Relaxed point defects in MgIrNi (Cmcm)

Each is one defect in a periodic cell, named by the atoms that it adds and removes. Nearby atoms may have rearranged, and its site needn't be the most stable one. Unless it was free, the lattice is the bulk crystal's, which may come from another functional.

One Mg vacancy (Ir16Mg15Ni16), relaxed in r2SCAN:
47
Lattice="4.8017 0 8.2715 4.8017 0 -8.2715 -4.8017 8.6741 0" pbc="T T T"
Ni 3.581 0.752 -6.218
Ir 2.366 2.826 -6.21
Ni 1.179 5.097 -6.181
Ir 0 7.174 -6.195
Mg 4.802 2.894 -4.829
Mg 2.403 7.237 -4.672
Ir 4.802 0.022 -4.139
Ir 2.403 4.333 -4.133
Mg 2.412 1.453 -3.598
Mg 0 5.785 -3.578
Ir 4.802 1.522 -2.064
Ni 1.189 3.59 -2.062
Ni 3.617 3.592 -2.073
Ni 5.986 3.592 -2.073
Ir 2.395 5.852 -2.06
Ni -1.213 7.934 -2.069
Ni 1.213 7.934 -2.069
Ni 3.582 7.929 -2.078
Mg 2.286 1.525 -0.475
Mg 7.318 1.525 -0.475
Mg 0 5.592 -0.462
Mg 4.802 5.771 -0.516
Ir 4.802 0.008 -0.015
Ir 2.444 4.34 0.014
Ir 7.16 4.34 0.014
Ir 4.802 8.634 -0.012
Mg 4.802 2.876 0.525
Mg -2.382 7.24 0.516
Mg 2.382 7.24 0.516
Ni 3.587 0.73 2.057
Ni 6.016 0.73 2.057
Ni 1.221 0.752 2.053
Ir 2.436 2.826 2.062
Ni -1.199 5.078 2.069
Ni 1.199 5.078 2.069
Ni 3.622 5.097 2.09
Ir 0 7.148 2.054
Mg 4.802 2.891 3.592
Mg 2.399 7.237 3.599
Ir 4.802 -0.001 4.131
Ir 2.399 4.333 4.139
Mg 2.39 1.453 4.673
Mg 0 5.762 4.66
Ir 4.802 1.515 6.203
Ni 3.613 3.59 6.209
Ir 2.406 5.852 6.211
Ni 1.22 7.929 6.193
